Relaxed structures: Pt2SnSb3

The amount of Pb in Pt2SnSb3 was varied, by putting it in place of one Sb atom (site 3 of 3) in cells of 48, 24 and 12 atoms. In each cell the atoms and the lattice relaxed.

Pt2SnSb3 (Pm), relaxed in PBEsol (our DFT code):
{"group": "Pm", "cell": {"a": 5.32, "b": 3.991, "c": 6.579, "beta": 90.87}, "sites": [["Pt", "1a", 0.9998, 0, 0.9989], ["Pt", "1b", 0.5072, 0.5, 0.4953], ["Sb", "1a", 0.7964, 0, 0.3642], ["Sb", "1b", 0.2916, 0.5, 0.1316], ["Sb", "1b", 0.7121, 0.5, 0.8627], ["Sn", "1a", 0.2171, 0, 0.6374]]}

Pt2SnSb3 (Pm), relaxed in MS-PBEl (VASP):
{"group": "Pm", "cell": {"a": 5.314, "b": 4.012, "c": 6.577, "beta": 90.99}, "sites": [["Pt", "1a", 0.9989, 0, 0.9993], ["Pt", "1b", 0.5079, 0.5, 0.4945], ["Sb", "1a", 0.7948, 0, 0.3642], ["Sb", "1b", 0.2893, 0.5, 0.1315], ["Sb", "1b", 0.7133, 0.5, 0.8623], ["Sn", "1a", 0.2201, 0, 0.6384]]}

Pt2SnSb3 (Pm), relaxed in r2SCAN+rVV10+SOC (our DFT code):
{"group": "Pm", "cell": {"a": 5.352, "b": 3.978, "c": 6.574, "beta": 90.83}, "sites": [["Pt", "1a", 0.0002, 0, 0.9988], ["Pt", "1b", 0.5068, 0.5, 0.4956], ["Sb", "1a", 0.7978, 0, 0.3653], ["Sb", "1b", 0.2929, 0.5, 0.131], ["Sb", "1b", 0.7112, 0.5, 0.8634], ["Sn", "1a", 0.2155, 0, 0.6362]]}

Pt2SnSb3 (Pm), relaxed in HSE06 (our DFT code):
{"group": "Pm", "cell": {"a": 5.33, "b": 3.989, "c": 6.582, "beta": 90.95}, "sites": [["Pt", "1a", 0.9999, 0, 0.9991], ["Pt", "1b", 0.5076, 0.5, 0.4954], ["Sb", "1a", 0.7974, 0, 0.3644], ["Sb", "1b", 0.2928, 0.5, 0.1306], ["Sb", "1b", 0.7111, 0.5, 0.8638], ["Sn", "1a", 0.2156, 0, 0.637]]}

Pb substituting for Sb (site 3 of 3) in Pt2SnSb3 (Pm), 4.17% Pb, relaxed in r2SCAN (our DFT code):
48
Lattice="10.7497 0 0.0087 -5.2933 -7.9938 -6.6312 -5.2933 7.9938 -6.6312" pbc="T T T"
Sb -6.327 0.015 -10.844
Sb -0.949 0.005 -10.848
Pt -7.912 -1.976 -9.987
Pt -2.521 -2 -9.971
Pt -2.529 1.998 -9.974
Pt -7.841 1.998 -9.885
Sn -4.106 -4 -9.036
Sn 1.276 -3.992 -9.043
Sn -4.102 -0.003 -9.041
Sn 1.272 0.022 -9.031
Sn -4.102 4 -9.041
Sn 1.272 3.975 -9.031
Sb -1.425 -5.995 -7.564
Sb 3.911 -5.995 -7.536
Sb -1.458 -2 -7.536
Sb 3.884 -1.96 -7.546
Sb -1.467 1.998 -7.537
Sb 3.932 1.998 -7.474
Sb -1.458 5.997 -7.536
Sb 3.884 5.957 -7.546
Pt 5.402 -3.959 -6.661
Pt 0.099 -3.991 -6.641
Pt -5.281 -0.007 -6.632
Pt 0.072 0.004 -6.633
Pt -5.281 4.004 -6.632
Pt 0.072 3.993 -6.633
Sb 1.648 -5.995 -5.759
Sb -3.732 -2.025 -5.77
Sb 1.644 -1.987 -5.753
Sb -3.721 1.998 -5.76
Sb -3.732 6.022 -5.77
Sb 1.644 5.984 -5.753
Pb -3.715 -5.995 -5.722
Sb 1.637 1.998 -5.745
Sb -1.034 -4.012 -4.213
Sb 4.344 -4.002 -4.217
Sb -1.044 -0.01 -4.205
Sb 4.342 -0.006 -4.203
Sb -1.044 4.007 -4.205
Sb 4.342 4.003 -4.203
Pt -2.618 -2.021 -3.356
Pt 2.777 1.998 -3.352
Pt 2.772 -1.997 -3.34
Pt -2.609 1.998 -3.344
Sn 1.187 0.003 -2.405
Sn 6.569 -0.005 -2.412
Pt 5.392 -0.005 -0.009
Pt 10.695 -0.038 -0.029

Pb substituting for Sb (site 3 of 3) in Pt2SnSb3 (Pm), 4.17% Pb, relaxed in PBEsol (our DFT code):
48
Lattice="10.6623 0 0.0096 -5.2508 -7.9595 -6.6042 -5.2508 7.9595 -6.6042" pbc="T T T"
Sb -6.276 0.014 -10.804
Sb -0.945 0.005 -10.808
Pt -7.847 -1.967 -9.951
Pt -2.5 -1.991 -9.933
Pt -2.509 1.99 -9.936
Pt -7.776 1.99 -9.849
Sn -4.067 -3.984 -8.991
Sn 1.271 -3.974 -8.998
Sn -4.064 -0.003 -8.996
Sn 1.264 0.023 -8.987
Sn -4.064 3.983 -8.996
Sn 1.264 3.957 -8.987
Sb -1.414 -5.97 -7.537
Sb 3.88 -5.97 -7.51
Sb -1.445 -1.992 -7.512
Sb 3.854 -1.95 -7.522
Sb -1.454 1.99 -7.514
Sb 3.854 5.93 -7.522
Sb -1.445 5.971 -7.512
Sb 3.9 1.99 -7.447
Pt 0.094 -3.974 -6.612
Pt 5.353 -3.942 -6.633
Pt -5.24 -0.007 -6.604
Pt 0.068 0.004 -6.604
Pt -5.24 3.987 -6.604
Pt 0.068 3.976 -6.604
Pb -3.69 -5.97 -5.694
Sb 1.629 -5.97 -5.729
Sb -3.707 -2.016 -5.742
Sb 1.626 -1.978 -5.723
Sb -3.695 1.99 -5.73
Sb 1.616 1.99 -5.715
Sb -3.707 5.996 -5.742
Sb 1.626 5.958 -5.723
Sb -1.026 -3.994 -4.2
Sb 4.305 -3.985 -4.203
Sb -1.037 -0.01 -4.191
Sb 4.306 -0.005 -4.189
Sb -1.037 3.99 -4.191
Sb 4.306 3.984 -4.189
Pt -2.597 -2.013 -3.347
Pt 2.75 -1.988 -3.329
Pt -2.586 1.99 -3.334
Pt 2.754 1.99 -3.341
Sn 1.184 0.004 -2.387
Sn 6.522 -0.005 -2.394
Pt 5.345 -0.006 -0.007
Pt 10.604 -0.038 -0.028

Pb substituting for Sb (site 3 of 3) in Pt2SnSb3 (Pm), 4.17% Pb, relaxed in HSE06 (our DFT code):
48
Lattice="10.6827 0 0.001 -5.2555 -7.9578 -6.6048 -5.2555 7.9578 -6.6048" pbc="T T T"
Sb -6.276 0.016 -10.806
Sb -0.932 0.006 -10.814
Pt -7.852 -1.966 -9.951
Pt -2.495 -1.991 -9.938
Pt -2.503 1.989 -9.941
Pt -7.781 1.989 -9.849
Sn -4.076 -3.984 -8.997
Sn 1.272 -3.975 -9.008
Sn -4.071 -0.003 -9.001
Sn 1.268 0.022 -8.995
Sn -4.071 3.982 -9.001
Sn 1.268 3.957 -8.995
Sb -1.413 -5.968 -7.539
Sb 3.887 -5.968 -7.514
Sb -1.448 -1.991 -7.509
Sb 3.861 -1.95 -7.524
Sb -1.456 1.989 -7.51
Sb 3.861 5.929 -7.524
Sb -1.448 5.97 -7.509
Sb 3.908 1.989 -7.449
Pt 0.101 -3.973 -6.616
Pt 5.369 -3.942 -6.64
Pt -5.246 -0.007 -6.604
Pt 0.073 0.003 -6.608
Pt -5.246 3.986 -6.604
Pt 0.073 3.976 -6.608
Pb -3.682 -5.968 -5.701
Sb 1.644 -5.968 -5.742
Sb -3.703 -2.018 -5.749
Sb 1.64 -1.978 -5.735
Sb -3.692 1.989 -5.739
Sb 1.63 1.989 -5.727
Sb -3.703 5.997 -5.749
Sb 1.64 5.957 -5.735
Sb -1.02 -3.995 -4.202
Sb 4.323 -3.985 -4.209
Sb -1.031 -0.011 -4.193
Sb 4.321 -0.006 -4.196
Sb -1.031 3.99 -4.193
Sb 4.321 3.985 -4.196
Pt -2.597 -2.013 -3.346
Pt 2.761 -1.988 -3.333
Pt -2.588 1.989 -3.335
Pt 2.765 1.989 -3.347
Sn 1.18 0.005 -2.392
Sn 6.527 -0.004 -2.404
Pt 5.356 -0.006 -0.011
Pt 10.625 -0.037 -0.035

Pb substituting for Sb (site 3 of 3) in Pt2SnSb3 (Pm), 8.33% Pb, relaxed in r2SCAN (our DFT code):
24
Lattice="-5.351 0 -6.6686 5.4804 0 -6.6313 -5.4157 -7.9319 -0.0186" pbc="T T T"
Pb -3.675 -5.949 -12.396
Sb -6.382 -7.927 -10.9
Sb -0.983 -3.965 -10.876
Pt -2.579 -1.967 -10.024
Pt -2.508 -5.949 -9.923
Sn -4.154 -7.921 -9.091
Sn -4.154 -3.977 -9.091
Sb -6.877 -5.949 -7.626
Sb -1.526 -1.945 -7.587
Sb -1.484 -5.949 -7.513
Pt -5.34 -3.961 -6.687
Pt 0.015 -3.92 -6.673
Pt 0.075 -0.005 -6.669
Sb -3.776 -5.949 -5.785
Sb -3.773 -1.966 -5.793
Sb 1.643 -2 -5.774
Sb -1.031 -3.971 -4.231
Sb -1.047 -0.001 -4.226
Pt -2.637 -5.949 -3.38
Pt -2.643 -1.999 -3.375
Sn -4.247 -7.924 -2.425
Sn -4.247 -3.974 -2.425
Sb -1.59 -2.021 -0.937
Pt -0.05 -0.046 -0.023

Pb substituting for Sb (site 3 of 3) in Pt2SnSb3 (Pm), 8.33% Pb, relaxed in PBEsol (our DFT code):
24
Lattice="-5.3044 0 -6.6435 5.4311 0 -6.6051 -5.3677 -7.8983 -0.0192" pbc="T T T"
Pb -3.648 -5.924 -12.344
Sb -6.328 -7.893 -10.862
Sb -0.975 -3.947 -10.84
Pt -2.556 -1.959 -9.991
Pt -2.483 -5.924 -9.889
Sn -4.113 -7.887 -9.048
Sn -4.113 -3.961 -9.048
Sb -6.818 -5.924 -7.605
Sb -1.511 -1.937 -7.566
Sb -1.47 -5.924 -7.489
Pt -5.297 -3.945 -6.66
Pt 0.011 -3.903 -6.647
Pt 0.071 -0.004 -6.641
Pt 5.379 -0.046 -6.628
Sb -3.75 -5.924 -5.755
Sb -3.745 -1.959 -5.764
Sb 1.623 -1.99 -5.745
Sb -1.024 -3.954 -4.219
Sb -1.039 -0.002 -4.216
Pt -2.614 -5.924 -3.371
Pt -2.62 -1.99 -3.366
Sn -4.203 -7.89 -2.408
Sn -4.203 -3.957 -2.408
Sb -1.574 -2.012 -0.941

Pb substituting for Sb (site 3 of 3) in Pt2SnSb3 (Pm), 8.33% Pb, relaxed in HSE06 (our DFT code):
24
Lattice="-5.3209 0 -6.6424 5.4577 0 -6.6117 -5.3893 -7.8827 -0.0153" pbc="T T T"
Pb -3.642 -5.912 -12.352
Sb -6.34 -7.877 -10.861
Sb -0.965 -3.939 -10.842
Pt -2.557 -1.954 -9.991
Pt -2.486 -5.912 -9.893
Sn -4.132 -7.871 -9.053
Sn -4.132 -3.953 -9.053
Sb -6.845 -5.912 -7.598
Sb -1.52 -1.932 -7.56
Sb -1.481 -5.912 -7.486
Pt -5.312 -3.936 -6.659
Pt 0.016 -3.898 -6.647
Pt 0.077 -0.006 -6.644
Pt 5.405 -0.044 -6.632
Sb -3.753 -5.912 -5.763
Sb -3.747 -1.951 -5.771
Sb 1.642 -1.99 -5.755
Sb -1.019 -3.947 -4.218
Sb -1.034 -0.003 -4.215
Pt -2.62 -5.912 -3.37
Pt -2.625 -1.987 -3.364
Sn -4.229 -7.874 -2.408
Sn -4.229 -3.95 -2.408
Sb -1.588 -2.009 -0.933

Pb substituting for Sb (site 3 of 3) in Pt2SnSb3 (Pm), 16.7% Pb, relaxed in r2SCAN (our DFT code):
12
Lattice="-5.4163 3.9509 -0.045 5.4163 3.9509 0.045 0.0326 -3.9509 -6.7091" pbc="T T T"
Sb 1.611 1.975 -5.818
Pb 1.641 -1.975 -5.741
Sb -1.046 0.001 -4.274
Sb -1.046 3.95 -4.274
Pt 2.745 1.975 -3.403
Pt -2.582 1.975 -3.31
Sn 1.169 -0.02 -2.431
Sn 1.169 3.971 -2.431
Sb -1.605 5.926 -1.024
Sb -1.54 1.975 -0.897
Pt 5.371 3.899 0.01
Pt -0.045 4.003 -0.035

Pb substituting for Sb (site 3 of 3) in Pt2SnSb3 (Pm), 16.7% Pb, relaxed in PBEsol (our DFT code):
12
Lattice="-5.3756 3.9274 -0.046 5.3756 3.9274 0.046 0.0309 -3.9274 -6.682" pbc="T T T"
Sb 1.595 1.964 -5.788
Pb 1.624 -1.964 -5.713
Sb -1.038 0 -4.262
Sb -1.038 3.928 -4.262
Pt 2.722 1.964 -3.394
Pt -2.559 1.964 -3.302
Sn 1.163 -0.02 -2.413
Sn 1.163 3.947 -2.413
Sb -1.595 5.891 -1.025
Sb -1.528 1.964 -0.9
Pt 5.329 3.875 0.012
Pt -0.046 3.98 -0.034

Pb substituting for Sb (site 3 of 3) in Pt2SnSb3 (Pm), 16.7% Pb, relaxed in MS-PBEl (VASP):
12
Lattice="-5.3698 3.9516 -0.0446 5.3698 3.9516 0.0446 0.0325 -3.9516 -6.6797" pbc="T T T"
Sb 1.582 1.976 -5.785
Pb 1.625 -1.976 -5.721
Sb -1.048 0 -4.26
Sb -1.048 3.951 -4.26
Pt 2.722 1.976 -3.395
Pt -2.553 1.976 -3.3
Sn 1.169 -0.019 -2.411
Sn 1.169 3.971 -2.411
Sb -1.575 5.927 -1.028
Sb -1.518 1.976 -0.9
Pt 5.319 3.9 0.016
Pt -0.051 4.003 -0.029

Pb substituting for Sb (site 3 of 3) in Pt2SnSb3 (Pm), 16.7% Pb, relaxed in r2SCAN+rVV10+SOC (our DFT code):
12
Lattice="-5.3977 3.9264 -0.042 5.3977 3.9264 0.042 0.0358 -3.9264 -6.669" pbc="T T T"
Sb 1.608 1.963 -5.784
Pb 1.638 -1.963 -5.71
Sb -1.038 0 -4.248
Sb -1.038 3.927 -4.248
Pt 2.738 1.963 -3.382
Pt -2.574 1.963 -3.298
Sn 1.165 -0.019 -2.416
Sn 1.165 3.946 -2.416
Sb -1.598 5.89 -1.008
Sb -1.54 1.963 -0.895
Pt 5.355 3.881 0.008
Pt -0.043 3.972 -0.035

Pb substituting for Sb (site 3 of 3) in Pt2SnSb3 (Pm), 16.7% Pb, relaxed in HSE06 (our DFT code):
12
Lattice="-5.3923 3.9236 -0.0419 5.3923 3.9236 0.0419 0.0362 -3.9236 -6.6901" pbc="T T T"
Sb 1.61 1.962 -5.802
Pb 1.646 -1.962 -5.724
Sb -1.032 0 -4.264
Sb -1.032 3.923 -4.264
Pt 2.737 1.962 -3.4
Pt -2.564 1.962 -3.304
Sn 1.16 -0.021 -2.42
Sn 1.16 3.944 -2.42
Sb -1.605 5.885 -1.023
Sb -1.542 1.962 -0.894
Pt 5.346 3.873 0.009
Pt -0.047 3.974 -0.033
